Relaxed structures from a DFT study of these cases:
- an O vacancy with 2 N in place of 2 O beside it near the interface of amorphous HfO2 on amorphous InGaZn4O7
- an O vacancy near the interface of amorphous HfO2 on amorphous InGaZn4O7

They can include metastable forms and reference structures, such as a clean host or a free molecule. Learned potentials proposed many of the starting structures, and made any amorphous part.

A periodic cell (Ga11Hf40In11N2O154Zn44), relaxed in r2SCAN:
262
Lattice="11 0 0 0 11 0 0 0 26.5684" pbc="T T T"
O 4.369 8.607 0.176
O 10.927 7.104 0.549
O 2.94 6.457 0.672
O 9.709 9.487 0.838
In 1.461 2.484 0.864
O 6.76 8.945 0.921
Zn 7.336 7.085 1.135
Zn 0.164 10.758 1.063
O 6.175 5.525 1.315
Zn 5.893 1.774 1.441
O 1.268 4.449 1.496
Zn 2.857 8.344 1.518
O 1.861 9.945 1.5
O 5.16 10.963 1.519
In 7.979 10.486 1.59
O 10.853 1.546 2.015
Zn 4.43 5.988 1.986
Zn 3.322 0.037 2.183
Zn 10.162 7.909 2.192
O 7.801 1.429 2.274
O 2.622 1.835 2.484
Zn 5.535 9.111 2.541
O 5.371 3.233 2.551
O 8.889 4.107 2.671
Zn 6.91 4.337 2.714
Ga 9.295 2.344 2.773
O 8.421 7.244 2.781
O 4.238 7.766 2.891
Zn 1.464 5.149 3.248
O 3.45 5.382 3.6
O 0.11 6.5 3.637
O 7.047 9.946 3.579
Zn 0.979 1.819 3.729
In 3.738 3.189 3.757
O 10.262 9.164 3.901
O 3.996 10.553 4.017
In 9.034 5.696 4.124
Zn 5.787 0.214 4.412
O 1.718 3.498 4.444
O 9.958 1.857 4.503
O 2.191 8.343 4.545
Zn 8.214 8.709 4.503
O 7.082 4.864 4.624
Ga 3.593 6.992 4.641
Zn 10.152 10.925 4.733
Ga 0.41 7.942 4.763
O 5.041 2.048 5.039
O 1.274 0.281 5.095
Ga 2.739 10.007 5.179
Zn 6.388 3.346 5.52
O 8.296 7.184 5.668
O 5.056 7.356 5.695
O 10.054 4.933 5.844
Zn 1.047 4.66 5.932
Zn 9.566 3.042 6.118
Zn 6.534 6.13 6.115
O 8.879 10.361 6.088
O 2.391 6.076 6.185
O 5.997 10.819 6.394
O 0.113 7.93 6.572
Ga 1.194 1.324 6.659
O 7.78 2.388 6.73
Zn 4.691 1.3 6.791
Zn 5.327 8.941 6.783
Ga 7.681 0.474 6.949
O 0.464 2.968 6.922
O 5.364 4.472 6.895
O 3.269 9.464 6.896
In 9.488 6.554 7.323
O 2.866 1.103 7.407
Zn 3.712 5.285 7.428
Zn 10.193 9.545 7.364
Zn 1.979 7.657 7.567
O 0.104 0.258 7.7
O 7.656 5.5 7.932
O 6.314 8.311 8.342
O 5.243 2.014 8.526
In 6.593 3.657 8.474
Ga 2.667 10.439 8.496
Zn 0.629 3.834 8.747
O 10.787 5.598 8.67
O 3.499 6.876 8.71
O 9.392 8.4 8.746
O 7.699 0.265 8.76
O 2.602 4.133 8.852
O 1.454 9.081 8.896
Zn 3.317 2.361 9.212
Ga 0.211 0.877 9.447
Zn 4.598 8.309 9.536
In 6.812 6.498 9.569
O 4.203 10.242 9.624
Zn 5.771 0.541 9.651
O 10.571 2.532 9.743
O 2.024 0.781 9.831
In 7.746 9.382 9.83
O 5.403 4.942 10.04
In 10.892 8.933 10.343
In 3.332 5.553 10.371
Ga 10.371 5.804 10.436
Zn 8.332 1.396 10.493
O 7.376 3.137 10.473
O 10.071 10.897 10.456
O 8.486 6.169 10.818
O 6.262 8.106 10.825
O 6.942 0.051 11.135
O 4.046 2.115 11.052
O 0.547 7.122 11.099
Zn 5.565 3.368 11.38
In 3.316 0.031 11.533
O 3.789 7.348 11.539
O 8.985 8.875 11.546
Zn 10.748 2.628 11.748
Zn 8.531 4.331 11.685
N 10.513 4.496 11.765
O 2.508 4.687 12.046
O 1.565 9.868 11.993
Zn 2.091 8.011 12.126
Zn 2.678 2.737 12.402
Ga 5.27 8.101 12.397
Zn 9.328 10.596 12.387
O 9.086 1.572 12.457
Zn 8.425 7.327 12.578
O 4.749 9.851 12.641
O 0.986 1.782 12.986
Zn 0.246 5.826 12.951
Zn 6.427 10.91 12.998
O 5.029 3.963 13.212
O 6.431 7.077 13.415
O 3.679 1.02 13.466
O 8.044 4.268 13.6
Zn 0.963 10.774 13.682
Zn 3.274 5.03 13.762
Zn 6.341 5.161 13.834
O 1.563 7.194 13.797
O 6.585 1.724 13.866
Ga 8.314 2.464 13.917
N 9.714 6.619 13.899
O 7.207 9.499 14.134
O 10.076 10.027 14.101
Zn 10.73 8.168 14.402
O 2.765 3.214 14.485
Hf 4.748 2.31 14.639
Zn 3.99 10.371 14.593
O 4.422 8.369 14.836
Hf 0.853 2.534 14.957
O 2.133 9.764 14.992
O 9.784 2.566 15.17
O 3.102 5.772 15.534
Hf 2.566 7.742 15.508
Hf 6.244 7.904 15.529
O 0.884 0.798 15.624
Hf 8.849 5.84 15.552
Hf 8.492 10.009 15.607
O 6.8 5.913 15.659
O 4.824 0.724 15.974
O 4.938 3.733 16.148
O 8.525 7.871 16.079
O 7.819 0.814 16.246
O 0.646 7.96 16.238
O 8.124 4.052 16.388
O 6.664 9.516 16.713
O 1.525 3.335 16.764
O 10.1 9.882 16.786
Hf 1.234 10.267 16.934
Hf 3.195 4.493 17.1
O 5.198 7.048 17.147
Hf 8.834 2.326 17.178
O 9.889 5.965 17.31
O 2.797 8.84 17.332
Hf 6.46 4.706 17.465
Hf 5.992 0.195 17.553
Hf 10.217 7.937 17.658
O 1.983 0.716 18.059
O 10.206 1.046 18.2
O 7.224 2.903 18.328
O 10.206 3.521 18.25
O 2.773 6.139 18.27
Hf 0.88 2.272 18.532
O 4.749 4.345 18.543
Hf 4.079 7.841 18.513
O 4.875 9.877 18.741
O 7.559 5.847 18.761
O 0.325 9.449 18.753
O 7.584 0.355 18.87
O 8.732 8.659 18.906
O 5.113 1.526 19.167
O 2.276 3.751 19.194
Hf 9.416 5.09 19.265
O 0.321 6.97 19.407
Hf 9.41 10.612 19.479
O 5.595 7.439 19.9
Hf 4.164 3.212 20.113
Hf 1.791 5.612 20.103
Hf 7.197 1.975 20.294
Hf 7.611 7.737 20.298
O 2.861 7.56 20.448
Hf 4.371 10.94 20.395
O 0.633 1.986 20.545
O 8.563 3.653 20.471
Hf 1.071 8.751 20.457
O 2.424 10.28 20.481
O 10.903 4.697 20.739
O 8.996 1.124 20.779
O 8.939 6.435 20.935
O 3.344 1.603 21.145
O 5.879 3.402 21.105
O 10.885 10.349 21.072
O 3.516 4.968 21.176
O 6.155 0.487 21.336
O 8.34 9.528 21.251
Hf 10.002 2.711 21.585
Hf 4.704 7.407 21.735
Hf 1.599 0.662 21.823
O 4.684 9.474 21.83
O 10.899 7.998 22.108
O 6.69 8.018 22.198
O 1.395 6.002 22.28
Hf 10.176 5.901 22.483
O 7.828 2.488 22.674
O 5.722 5.878 22.657
Hf 6.517 10.087 22.738
Hf 9.817 9.859 22.819
O 10.846 1.159 22.935
O 1.726 9.679 22.948
O 1.749 3.318 23.002
Hf 6.556 4.06 22.964
O 10.282 3.939 23.199
Hf 2.978 4.734 23.163
O 8.25 5.495 23.419
O 3.505 7.26 23.361
Hf 1.465 7.709 23.532
O 8.244 10.89 23.548
O 4.624 3.494 23.629
O 2.343 1.002 23.759
O 8.78 8.286 23.813
Hf 7.077 7.077 24.121
O 5.71 0.578 24.181
Hf 0.552 2.461 24.487
O 10.889 6.687 24.482
O 5.964 8.865 24.508
Hf 7.742 1.504 24.674
O 10.824 9.595 24.657
Hf 4.059 1.889 24.843
Zn 9.147 4.127 24.914
O 2.403 5.695 24.876
O 7.196 3.59 24.964
Hf 1.849 10.431 24.982
O 9.541 2.074 25.091
O 5.559 6.101 25.264
O 2.144 8.423 25.312
Hf 3.883 7.167 25.504
O 2.406 2.881 25.614
O 3.659 0.02 25.742
O 10.984 4.08 25.745
Hf 9.814 8.098 25.657
O 8.164 6.979 25.917
O 0.807 0.849 26.029
Hf 5.536 10.158 26.094
O 7.277 0.34 26.295
O 5.159 2.563 26.341
Zn 5.914 4.39 26.275
Hf 1.073 5.621 26.45

A periodic cell (Ga11Hf40In11N2O154Zn44, charge +1, net moment 1 μB), relaxed in r2SCAN:
262
Lattice="11 0 0 0 11 0 0 0 26.5684" pbc="T T T"
O 4.374 8.569 0.191
O 10.929 7.078 0.542
O 2.939 6.436 0.684
O 9.707 9.465 0.83
In 1.42 2.469 0.86
O 6.75 8.939 0.947
Zn 7.331 7.078 1.136
Zn 0.158 10.738 1.067
O 6.164 5.519 1.31
Zn 5.87 1.771 1.461
O 1.256 4.434 1.505
Zn 2.852 8.325 1.512
O 1.863 9.93 1.49
O 5.145 10.956 1.53
In 7.985 10.479 1.583
O 10.827 1.528 2.028
Zn 4.423 5.979 2.003
Zn 3.303 0.036 2.192
Zn 10.154 7.894 2.181
O 7.787 1.426 2.256
O 2.589 1.835 2.495
O 5.347 3.244 2.556
Zn 5.536 9.106 2.56
O 8.871 4.108 2.691
Zn 6.894 4.343 2.718
Ga 9.274 2.344 2.779
O 8.412 7.246 2.786
O 4.234 7.768 2.907
Zn 1.443 5.153 3.25
O 3.426 5.398 3.63
O 0.097 6.505 3.644
O 7.037 9.96 3.588
Zn 0.958 1.833 3.742
In 3.706 3.198 3.754
O 10.255 9.173 3.887
O 3.968 10.573 4.036
In 9.016 5.71 4.138
Zn 5.768 0.235 4.394
O 9.941 1.877 4.517
O 1.695 3.511 4.473
Zn 8.214 8.725 4.509
O 7.058 4.885 4.628
Ga 3.591 7.019 4.644
O 2.179 8.353 4.57
Zn 10.15 10.936 4.711
Ga 0.392 7.953 4.762
O 5.019 2.066 5.033
O 1.241 0.296 5.138
Ga 2.713 10.025 5.198
Zn 6.351 3.373 5.515
O 8.268 7.2 5.682
O 5.036 7.373 5.729
O 10.04 4.971 5.871
Zn 1.035 4.688 5.953
Zn 9.549 3.08 6.119
Zn 6.519 6.142 6.124
O 8.881 10.373 6.067
O 2.374 6.102 6.266
O 5.986 10.852 6.387
O 0.089 7.949 6.57
Ga 1.142 1.364 6.69
O 7.758 2.423 6.725
Zn 5.345 8.988 6.733
Zn 4.642 1.32 6.768
Ga 7.691 0.504 6.906
O 5.34 4.498 6.909
O 3.27 9.484 6.91
O 0.433 3.017 6.976
In 9.461 6.586 7.348
O 2.824 1.129 7.417
Zn 10.211 9.592 7.364
Zn 3.692 5.293 7.483
Zn 1.959 7.681 7.573
O 0.022 0.358 7.761
O 7.616 5.521 7.965
O 6.324 8.337 8.34
O 5.193 2.043 8.505
In 6.583 3.65 8.464
Ga 2.632 10.474 8.488
O 7.712 0.276 8.707
O 9.383 8.423 8.712
Zn 0.612 3.911 8.785
O 10.659 5.599 8.778
O 1.395 9.133 8.843
O 2.59 4.16 8.878
O 3.469 6.915 8.853
Zn 3.292 2.378 9.233
Zn 4.612 8.38 9.42
Zn 5.759 0.535 9.52
Ga 0.186 0.958 9.515
In 6.726 6.464 9.602
O 4.168 10.268 9.608
In 7.704 9.361 9.747
O 2.005 0.794 9.852
O 10.695 2.641 9.948
O 5.351 4.89 10.048
In 10.869 8.999 10.329
In 3.296 5.52 10.442
Zn 8.307 1.314 10.519
O 7.366 3.075 10.477
Ga 10.265 5.913 10.537
O 10.028 10.967 10.503
O 6.041 8.027 10.844
O 8.355 6.117 10.895
O 6.857 10.993 11.003
O 4.01 2.128 11.091
O 0.529 7.178 11.056
Zn 5.567 3.336 11.409
O 8.937 8.824 11.421
In 3.288 0.045 11.528
Zn 8.42 4.256 11.718
N 10.389 4.544 11.84
Zn 10.64 2.62 11.946
O 1.584 9.828 11.974
O 2.31 4.644 12.054
O 3.713 6.952 12.135
Zn 2.011 7.949 12.165
Zn 2.64 2.76 12.407
Ga 5.183 8.028 12.492
Zn 9.127 10.475 12.458
O 9.045 1.517 12.551
Zn 8.312 7.381 12.563
O 4.625 9.784 12.658
Zn 6.226 10.914 12.809
O 0.98 1.827 13.125
O 5.069 4.127 13.168
Zn 0.294 5.616 13.172
O 3.58 1.039 13.524
O 6.329 1.73 13.55
Zn 3.396 5.329 13.566
O 6.422 7.169 13.589
Zn 0.965 10.835 13.617
O 8.073 4.051 13.699
O 7.55 9.851 13.693
N 9.574 6.562 13.781
O 1.435 7.191 13.858
Ga 8.061 2.208 13.972
Zn 6.423 5.151 14.002
O 10.226 9.982 14.063
Zn 10.636 8.089 14.31
O 2.915 3.402 14.492
Hf 4.727 2.404 14.591
Zn 4 10.442 14.668
O 10.818 4.204 14.859
Hf 1.091 2.752 15.046
O 4.463 8.515 15.029
O 2.074 10.01 15.1
Hf 9.17 5.298 15.384
Hf 8.525 10.136 15.404
O 3.212 5.969 15.466
Hf 2.522 7.904 15.505
O 8.389 1.228 15.574
O 7.104 5.842 15.733
Hf 6.337 7.809 15.671
O 0.457 1.152 15.95
O 8.498 8.071 15.917
O 4.851 0.892 16.008
O 5.153 3.846 16.037
O 0.545 8.143 16.178
O 8.229 3.739 16.37
O 6.656 9.761 16.391
O 9.908 10.037 16.843
O 1.894 3.329 16.887
Hf 1.009 10.402 16.921
Hf 3.413 4.617 16.953
O 9.808 5.962 17.215
O 5.334 6.94 17.202
Hf 8.835 2.112 17.445
Hf 9.987 7.967 17.438
O 2.731 8.717 17.388
Hf 6.622 4.659 17.476
Hf 5.817 0.162 17.599
O 2.055 0.633 18.068
O 10.267 3.461 18.202
O 2.85 6.043 18.302
O 7.713 0.471 18.42
O 10.344 0.964 18.367
Hf 0.992 2.239 18.508
O 7.271 2.938 18.45
O 4.834 4.272 18.486
Hf 4.044 7.726 18.518
O 0.18 9.328 18.698
O 4.864 9.813 18.71
O 7.655 5.815 18.818
O 8.573 8.603 18.802
O 5.146 1.483 19.172
Hf 9.555 5.108 19.262
O 2.278 3.675 19.399
O 0.299 6.796 19.408
Hf 9.403 10.484 19.449
O 5.596 7.402 19.896
Hf 4.169 3.207 20.099
Hf 1.81 5.537 20.154
Hf 7.628 7.644 20.299
Hf 7.191 2.013 20.38
O 2.861 7.522 20.425
Hf 1.041 8.664 20.366
Hf 4.346 10.879 20.405
O 0.683 1.916 20.535
O 8.636 3.643 20.478
O 2.413 10.197 20.451
O 8.963 1.073 20.688
O 10.95 4.604 20.771
O 8.99 6.385 20.972
O 10.912 10.293 21.027
O 3.39 1.534 21.149
O 5.875 3.397 21.14
O 6.211 0.372 21.24
O 3.607 4.994 21.202
O 8.45 9.429 21.155
Hf 10.059 2.644 21.533
Hf 4.718 7.349 21.729
Hf 1.608 0.585 21.812
O 4.646 9.439 21.84
O 10.955 7.958 22.075
O 6.696 8.03 22.19
O 1.422 5.95 22.294
Hf 10.204 5.828 22.513
O 7.776 2.42 22.625
O 5.801 5.867 22.647
Hf 9.833 9.798 22.776
Hf 6.447 10.073 22.777
O 10.849 1.093 22.901
O 1.784 3.296 23.002
Hf 6.573 4.035 23.008
O 1.754 9.662 22.972
O 10.295 3.851 23.184
Hf 3.009 4.711 23.18
O 3.528 7.205 23.361
O 8.285 5.433 23.481
Hf 1.496 7.687 23.514
O 8.233 10.82 23.488
O 4.647 3.476 23.657
O 2.321 0.983 23.771
O 8.823 8.215 23.771
O 5.7 0.537 24.146
Hf 7.102 7.058 24.107
Hf 0.569 2.413 24.457
O 10.924 6.649 24.477
O 5.956 8.823 24.527
Hf 7.762 1.438 24.647
O 10.827 9.565 24.64
Hf 4.041 1.871 24.859
Zn 9.167 4.062 24.92
O 2.438 5.649 24.898
O 7.212 3.509 24.973
Hf 1.848 10.397 24.994
O 9.555 2.009 25.056
O 5.576 6.052 25.244
O 2.161 8.384 25.306
Hf 3.902 7.127 25.511
O 2.407 2.85 25.625
Hf 9.835 8.071 25.644
O 10.998 4.029 25.745
O 3.668 10.993 25.737
O 8.155 7.008 25.919
O 0.805 0.821 26.037
Hf 5.529 10.122 26.117
O 7.284 0.291 26.265
O 5.155 2.533 26.35
Zn 5.917 4.356 26.277
Hf 1.079 5.593 26.445

A periodic cell (Ga11Hf40In11N2O154Zn44, charge +1, net moment 1 μB), relaxed in r2SCAN:
262
Lattice="11 0 0 0 11 0 0 0 26.5684" pbc="T T T"
O 4.37 8.578 0.16
O 10.934 7.089 0.543
O 2.947 6.434 0.655
O 9.704 9.471 0.84
In 1.437 2.48 0.866
O 6.747 8.936 0.935
Zn 7.329 7.08 1.128
Zn 0.147 10.754 1.06
O 6.164 5.523 1.32
Zn 5.878 1.764 1.451
O 1.268 4.447 1.498
Zn 2.85 8.333 1.478
O 1.859 9.94 1.454
O 5.143 10.952 1.532
In 7.974 10.476 1.588
O 10.831 1.538 2.026
Zn 4.413 5.979 1.99
Zn 3.301 0.031 2.187
Zn 10.153 7.894 2.183
O 7.784 1.417 2.278
O 2.59 1.828 2.499
Zn 5.524 9.106 2.541
O 5.34 3.232 2.552
O 8.865 4.1 2.686
Zn 6.886 4.331 2.718
Ga 9.273 2.337 2.783
O 8.41 7.239 2.785
O 4.215 7.77 2.888
Zn 1.439 5.147 3.252
O 3.425 5.393 3.622
O 0.09 6.498 3.649
O 7.026 9.944 3.591
Zn 0.955 1.819 3.747
In 3.707 3.19 3.76
O 10.242 9.164 3.901
O 3.958 10.562 4.038
In 9.013 5.692 4.132
Zn 5.76 0.219 4.401
O 9.934 1.862 4.521
O 1.69 3.504 4.468
Zn 8.198 8.689 4.482
O 7.056 4.861 4.633
Ga 3.585 7.017 4.628
O 2.169 8.343 4.578
Zn 10.127 10.923 4.735
Ga 0.381 7.943 4.772
O 5.01 2.05 5.045
O 1.234 0.284 5.14
Ga 2.706 10.015 5.204
Zn 6.35 3.349 5.52
O 8.258 7.181 5.677
O 5.031 7.361 5.713
O 10.03 4.947 5.867
Zn 1.026 4.668 5.953
Zn 9.539 3.056 6.125
Zn 6.508 6.122 6.119
O 8.877 10.367 6.109
O 2.361 6.082 6.265
O 5.979 10.836 6.395
O 0.077 7.934 6.581
Ga 1.142 1.338 6.699
Zn 5.343 8.97 6.73
Zn 4.645 1.302 6.79
O 7.749 2.4 6.751
Ga 7.673 0.479 6.946
O 5.332 4.474 6.913
O 3.255 9.468 6.919
O 0.425 2.989 6.972
In 9.451 6.564 7.336
O 2.824 1.112 7.43
Zn 10.194 9.564 7.394
Zn 3.681 5.271 7.475
Zn 1.961 7.666 7.567
O 0.046 0.312 7.777
O 7.614 5.495 7.961
O 6.331 8.32 8.323
O 5.196 2.006 8.54
In 6.575 3.624 8.466
Ga 2.623 10.454 8.508
O 7.679 0.246 8.753
Zn 0.605 3.875 8.783
O 10.667 5.577 8.751
O 3.478 6.902 8.831
O 9.387 8.387 8.759
O 2.58 4.139 8.886
O 1.409 9.088 8.879
Zn 3.289 2.355 9.237
Zn 4.613 8.375 9.404
Ga 0.185 0.929 9.526
Zn 5.75 0.501 9.593
In 6.712 6.447 9.585
O 4.16 10.256 9.629
In 7.703 9.324 9.795
O 2 0.776 9.864
O 10.64 2.606 9.914
O 5.338 4.876 10.045
In 3.287 5.528 10.429
In 10.891 8.95 10.364
Zn 8.272 1.304 10.536
O 7.346 3.061 10.483
Ga 10.214 5.88 10.488
O 10.03 10.919 10.5
O 6.046 8.025 10.812
O 8.342 6.115 10.885
O 3.982 2.123 11.112
O 0.504 7.109 11.117
O 6.878 10.951 11.086
Zn 5.548 3.324 11.398
O 8.926 8.812 11.497
In 3.273 0.037 11.57
Zn 8.391 4.254 11.731
N 10.363 4.513 11.808
Zn 10.598 2.602 11.918
O 2.249 4.697 12.036
O 1.548 9.816 11.976
O 3.726 6.935 12.104
Zn 2.076 7.989 12.189
Zn 2.585 2.791 12.347
Zn 9.263 10.497 12.399
Ga 5.207 7.992 12.472
O 9.017 1.472 12.567
Zn 8.358 7.327 12.624
O 4.641 9.745 12.636
Zn 0.378 5.74 12.934
Zn 6.326 10.773 12.923
O 0.973 1.777 12.987
O 5.044 4.051 13.167
O 6.446 7.058 13.495
O 3.553 0.953 13.563
O 6.337 1.621 13.646
Zn 3.375 5.259 13.581
O 8.013 4.02 13.669
Zn 0.966 10.793 13.704
N 9.661 6.455 13.803
O 1.487 7.186 13.849
Ga 8.062 2.196 14.014
Zn 6.383 5.11 13.983
O 7.325 9.5 14.001
O 10.168 9.9 14.027
O 2.849 3.341 14.371
Zn 10.653 8.008 14.424
Hf 4.683 2.35 14.583
Zn 4.015 10.35 14.646
Hf 1.047 2.62 14.951
O 10.504 3.782 15.022
O 4.518 8.44 15.002
O 2.114 9.819 15.038
Hf 9.158 5.219 15.407
O 3.186 5.85 15.478
Hf 2.577 7.8 15.521
Hf 6.463 7.883 15.545
Hf 8.617 10.107 15.459
O 8.477 1.203 15.585
O 0.654 0.875 15.671
O 7.101 5.877 15.671
O 4.833 0.842 16.018
O 8.596 8.027 15.967
O 5.048 3.808 16.061
O 0.62 7.966 16.252
O 8.009 3.716 16.352
O 6.76 9.751 16.554
O 1.804 3.255 16.782
O 10.056 9.918 16.797
Hf 1.147 10.304 16.923
Hf 3.329 4.549 17.021
O 5.398 6.966 17.168
O 9.747 5.886 17.266
Hf 6.538 4.829 17.429
O 2.799 8.789 17.36
Hf 8.8 2.186 17.461
Hf 10.085 7.88 17.544
Hf 5.834 0.168 17.592
O 2.082 0.667 18.02
O 10.367 0.974 18.209
O 2.861 6.122 18.247
O 10.225 3.435 18.299
O 7.703 0.678 18.427
Hf 1.005 2.247 18.473
O 4.847 4.333 18.487
Hf 4.117 7.761 18.479
O 7.562 3.33 18.699
O 0.26 9.43 18.74
O 4.873 9.859 18.736
O 7.546 6.005 18.801
O 8.665 8.721 18.827
O 5.217 1.562 19.178
O 2.326 3.755 19.207
Hf 9.179 4.891 19.331
O 0.437 6.997 19.39
Hf 9.507 10.562 19.455
O 5.607 7.496 19.899
Hf 4.183 3.252 20.085
Hf 1.786 5.609 20.071
Hf 7.641 7.74 20.261
O 2.916 7.559 20.424
Hf 1.1 8.718 20.404
Hf 4.4 10.935 20.417
O 0.8 1.944 20.491
Hf 7.212 2.074 20.489
O 2.466 10.268 20.465
O 9.068 1.242 20.624
O 10.914 4.657 20.666
O 8.569 3.752 20.917
O 8.996 6.44 20.875
O 10.925 10.355 21.042
O 5.862 3.498 21.12
O 6.271 0.379 21.222
O 3.441 1.591 21.163
O 3.538 4.975 21.164
O 8.444 9.547 21.183
Hf 10.232 2.704 21.531
Hf 4.722 7.439 21.731
Hf 1.674 0.62 21.832
O 4.675 9.51 21.874
O 10.929 7.993 22.082
O 6.729 8.062 22.171
O 1.389 5.975 22.25
Hf 10.179 5.861 22.441
O 5.753 5.922 22.646
O 7.516 2.31 22.7
Hf 9.851 9.83 22.796
Hf 6.525 10.091 22.77
O 10.888 1.169 22.875
O 1.76 3.287 22.964
Hf 6.576 4.092 22.995
O 1.735 9.679 22.959
Hf 2.982 4.722 23.134
O 10.315 3.906 23.187
O 3.504 7.237 23.34
O 8.275 5.489 23.419
Hf 1.47 7.689 23.515
O 8.273 10.86 23.542
O 4.634 3.518 23.654
O 2.356 0.988 23.78
O 8.812 8.265 23.783
Hf 7.1 7.086 24.103
O 5.697 0.519 24.175
Hf 0.567 2.442 24.479
O 10.901 6.667 24.468
O 5.967 8.837 24.509
Hf 7.724 1.485 24.669
O 10.834 9.592 24.659
Hf 4.062 1.893 24.851
Zn 9.181 4.111 24.913
O 2.409 5.673 24.856
O 9.548 2.045 25.02
O 7.249 3.595 24.974
Hf 1.86 10.411 25.007
O 5.582 6.078 25.245
O 2.153 8.396 25.3
Hf 3.898 7.136 25.481
O 2.418 2.872 25.622
Hf 9.832 8.085 25.644
O 3.664 0.024 25.763
O -0.001 4.047 25.752
O 8.163 7.003 25.912
O 0.803 0.846 26.031
Hf 5.528 10.139 26.097
O 7.268 0.313 26.29
O 5.207 2.544 26.325
Zn 5.939 4.385 26.274
Hf 1.085 5.61 26.438
